Relaxed structures from a DFT study of the reaction NH2* + H* → NH3(g) (recombinative desorption) at two neighbouring top atoms (Al-NH2 and Ga-H) on otherwise H-covered GaN(0001)

They can include metastable forms and reference structures, such as a clean host or a free molecule. Learned potentials proposed many of the starting structures, and made any amorphous part.

A slab (AlB3F9Ga47H19N49), relaxed in r2SCAN+rVV10 with the first 45 atoms held:
128
Lattice="11.0051 0 0 -5.5026 9.5307 0 0 0 25" pbc="T T F"
F 3.091 1.156 6
F 8.459 2.099 6
F -0.544 3.099 6
F -2.412 4.332 6
F 2.956 5.276 6
F 4.958 6.276 6
F 3.091 7.509 6
F -2.546 8.453 6
F -0.544 9.453 6
B 3.668 0 6.457
B -1.834 3.177 6.457
B 3.668 6.354 6.457
H 9.171 0 6.987
H 0.917 1.588 6.987
H 6.42 1.588 6.987
H 3.668 3.177 6.987
H 0.917 4.765 6.987
H 6.42 4.765 6.987
H -1.834 6.354 6.987
H -4.585 7.942 6.987
H 0.917 7.942 6.987
N 3.668 0 7.997
N 9.171 0 7.997
N 0.917 1.588 7.997
N 6.42 1.588 7.997
N -1.834 3.177 7.997
N 3.668 3.177 7.997
N 0.917 4.765 7.997
N 6.42 4.765 7.997
N -1.834 6.354 7.997
N 3.668 6.354 7.997
N -4.585 7.942 7.997
N 0.917 7.942 7.997
Ga 1.834 0 8.635
Ga 7.337 0 8.635
Ga -0.917 1.588 8.635
Ga 4.586 1.588 8.635
Ga 1.834 3.177 8.635
Ga 7.337 3.177 8.635
Ga -0.917 4.765 8.635
Ga 4.585 4.765 8.635
Ga -3.668 6.354 8.635
Ga 1.834 6.354 8.635
Ga -0.917 7.942 8.635
Ga 4.585 7.942 8.635
N 1.83 0 10.581
N -0.915 1.583 10.58
N 4.587 1.591 10.579
N 1.833 3.177 10.565
N 7.333 3.174 10.578
N -0.915 4.77 10.58
N 4.588 4.762 10.579
N -3.668 6.357 10.565
N 1.829 6.354 10.579
N -0.913 7.941 10.58
N 4.587 7.946 10.579
N 1.834 9.53 10.568
Ga 3.669 0.001 11.226
Ga 0.918 1.589 11.227
Ga 6.419 1.586 11.226
Ga -1.833 3.176 11.222
Ga 3.666 3.176 11.222
Ga 0.918 4.765 11.227
Ga 6.424 4.767 11.219
Ga -1.835 6.356 11.225
Ga 3.667 6.355 11.222
Ga 0.918 7.942 11.23
Ga 6.418 7.942 11.228
Ga 3.667 9.529 11.23
N 3.669 0.003 13.193
N 0.921 1.594 13.164
N 6.42 1.581 13.164
N -1.833 3.174 13.184
N 3.659 3.177 13.155
N 0.92 4.761 13.163
N 6.431 4.772 13.15
N -1.84 6.359 13.16
N 3.666 6.355 13.183
N 0.922 7.945 13.168
N 6.418 7.938 13.165
N 3.662 9.526 13.168
Ga 4.597 1.617 13.808
Ga 10.101 1.562 13.805
Ga 7.311 3.176 13.798
Ga 4.605 4.747 13.782
Ga -0.906 4.791 13.799
Ga -3.667 6.356 13.849
Ga 1.811 6.351 13.817
Ga -0.903 7.922 13.811
Ga 4.593 7.957 13.819
Ga -3.697 9.53 13.808
Ga 1.83 3.179 13.855
Ga 1.833 9.529 13.858
N 4.602 4.716 15.724
N -0.909 4.788 15.75
N 1.809 -0.001 15.767
N 7.329 0.004 15.768
N -0.902 1.565 15.764
N 4.571 1.654 15.779
N 1.863 3.179 15.771
N 7.316 3.174 15.756
N 1.812 6.345 15.779
N -3.67 6.355 15.758
N -0.907 7.936 15.771
N 4.587 7.941 15.78
Ga -1.831 3.177 16.034
Ga 3.669 0.021 16.051
Ga 3.671 6.315 16.083
Al 3.641 3.217 16.431
Ga 0.935 1.613 16.514
Ga 6.424 1.575 16.518
Ga 0.926 4.738 16.531
Ga 6.431 4.783 16.494
Ga -1.859 6.355 16.515
Ga 6.43 7.918 16.522
Ga 0.931 7.962 16.527
Ga 3.641 9.525 16.523
H 6.41 4.758 18.044
H 9.176 0.007 18.07
H 0.906 1.592 18.064
H 6.422 1.604 18.066
H 0.785 4.756 18.069
H -1.834 6.351 18.062
H -4.579 7.945 18.07
H 0.915 7.939 18.075
N 3.565 3.506 18.201
H 2.786 3.231 18.781
H 4.375 3.649 18.787
